Relaxed surfaces of FeAuPd6 (Fm-3m)

Miller indices refer to the conventional cell with roughly a = 7.8 Å. A slab's termination, or an adsorbate's site, needn't be the most stable one. Unless it was free, the lattice is the bulk crystal's, which may come from another functional.

A (111) slab (3 Au, 3 Fe and 18 Pd atoms, net moment 15.7 μB), relaxed in r2SCAN with the first 8 atoms held:
24
Lattice="5.5352 0 0 -2.7676 4.7936 0 0 0 25.5787" pbc="T T F"
Pd 0 1.598 11.659
Au 2.768 1.598 11.659
Pd -1.384 3.995 11.659
Pd 1.384 3.995 11.659
Pd 1.384 0.799 13.919
Pd 4.151 0.799 13.919
Fe 0 3.196 13.919
Pd 2.768 3.196 13.919
Au 0 3.196 7.059
Pd 1.365 0.788 7.187
Pd 4.17 0.788 7.187
Pd 2.768 3.218 7.187
Fe 0 0 9.322
Pd -1.378 2.4 9.399
Pd 1.378 2.4 9.399
Pd 0 4.787 9.399
Au 0 0 16.205
Pd -1.376 2.402 16.187
Pd 1.376 2.402 16.187
Pd 0 4.784 16.187
Fe 2.768 1.598 18.234
Pd 0 1.603 18.478
Pd -1.38 3.992 18.478
Pd 1.38 3.992 18.478

A (100) slab (3 Au, 3 Fe and 18 Pd atoms, net moment 15.6 μB), relaxed in r2SCAN with the first 8 atoms held:
24
Lattice="5.5352 0 0 0 5.5352 0 0 0 24.065" pbc="T T F"
Au 0 0 11.054
Pd 2.768 0 11.054
Pd 0 2.768 11.054
Fe 2.768 2.768 11.054
Pd 1.384 1.384 13.011
Pd 4.151 1.384 13.011
Pd 1.384 4.151 13.011
Pd 4.151 4.151 13.011
Au 2.768 2.768 7.013
Pd 2.768 0 7.124
Pd 0 2.768 7.124
Fe 0 0 7.447
Pd 1.402 1.402 9.077
Pd 4.133 1.402 9.077
Pd 1.402 4.133 9.077
Pd 4.133 4.133 9.077
Pd 2.768 0 14.958
Pd 0 2.768 14.958
Au 2.768 2.768 14.983
Fe 0 0 15.058
Pd 1.347 1.347 16.87
Pd 4.188 1.347 16.87
Pd 1.347 4.188 16.87
Pd 4.188 4.188 16.87

A (110) slab (4 Au, 4 Fe and 24 Pd atoms, net moment 21.4 μB), relaxed in r2SCAN with the first 16 atoms held:
32
Lattice="5.5352 0 0 0 7.828 0 0 0 23.9666" pbc="T T F"
Pd 1.384 1.957 9.908
Pd 4.151 1.957 9.908
Pd 1.384 5.871 9.908
Pd 4.151 5.871 9.908
Pd 0 0 11.291
Au 2.768 0 11.291
Pd 0 3.914 11.291
Fe 2.768 3.914 11.291
Pd 1.384 1.957 12.675
Pd 4.151 1.957 12.675
Pd 1.384 5.871 12.675
Pd 4.151 5.871 12.675
Fe 0 0 14.059
Pd 2.768 0 14.059
Au 0 3.914 14.059
Pd 2.768 3.914 14.059
Pd 1.352 1.781 7.222
Pd 4.183 1.781 7.222
Pd 1.352 6.047 7.222
Pd 4.183 6.047 7.222
Au 0 3.914 8.361
Fe 0 0 8.495
Pd 2.768 3.914 8.511
Pd 2.768 0 8.565
Pd 1.398 2.001 15.53
Pd 4.138 2.001 15.53
Pd 1.398 5.827 15.53
Pd 4.138 5.827 15.53
Fe 2.768 3.914 16.534
Pd 0 0 16.61
Au 2.768 0 16.837
Pd 0 3.914 16.852

A (331) slab (6 Au, 6 Fe and 36 Pd atoms, net moment 32.1 μB), relaxed in r2SCAN with the first 16 atoms held:
48
Lattice="5.5352 0 0 2.7676 12.0637 0 0 0 24.1572" pbc="T T F"
Pd 2.768 3.81 10.732
Au 5.535 3.81 10.732
Pd 4.151 9.841 10.732
Pd 6.919 9.841 10.732
Fe 0 0 11.63
Pd 2.768 0 11.63
Pd 1.384 6.032 11.63
Pd 4.151 6.032 11.63
Pd 1.384 2.222 12.528
Pd 4.151 2.222 12.528
Au 2.768 8.254 12.528
Pd 5.535 8.254 12.528
Fe 2.768 4.445 13.426
Pd 5.535 4.445 13.426
Pd 4.151 10.476 13.426
Pd 6.919 10.476 13.426
Au 2.768 6.979 7.125
Pd 1.409 1.145 7.212
Pd 4.126 1.145 7.212
Pd 5.535 6.98 7.309
Pd 5.535 3.234 8.018
Pd 4.159 9.168 8.074
Pd 6.912 9.168 8.074
Fe 2.768 3.096 8.23
Au 5.535 11.405 8.81
Pd 1.41 5.332 8.875
Pd 4.125 5.332 8.875
Pd 2.768 11.421 8.93
Pd 2.768 7.582 9.833
Fe 5.535 7.664 9.783
Pd 1.373 1.552 9.858
Pd 4.162 1.552 9.858
Au 2.768 0.636 14.343
Pd 5.535 0.615 14.301
Pd 4.155 6.658 14.305
Pd 6.916 6.658 14.305
Pd 2.768 8.949 15.218
Fe 5.535 8.883 15.205
Pd 1.369 2.869 15.313
Pd 4.166 2.869 15.313
Pd 2.768 5.074 16.03
Au 5.535 5.08 16.227
Pd 4.159 11.049 16.178
Pd 6.912 11.049 16.178
Fe 5.535 1.153 16.685
Pd 4.186 7.427 16.859
Pd 6.884 7.427 16.859
Pd 2.768 1.212 16.986
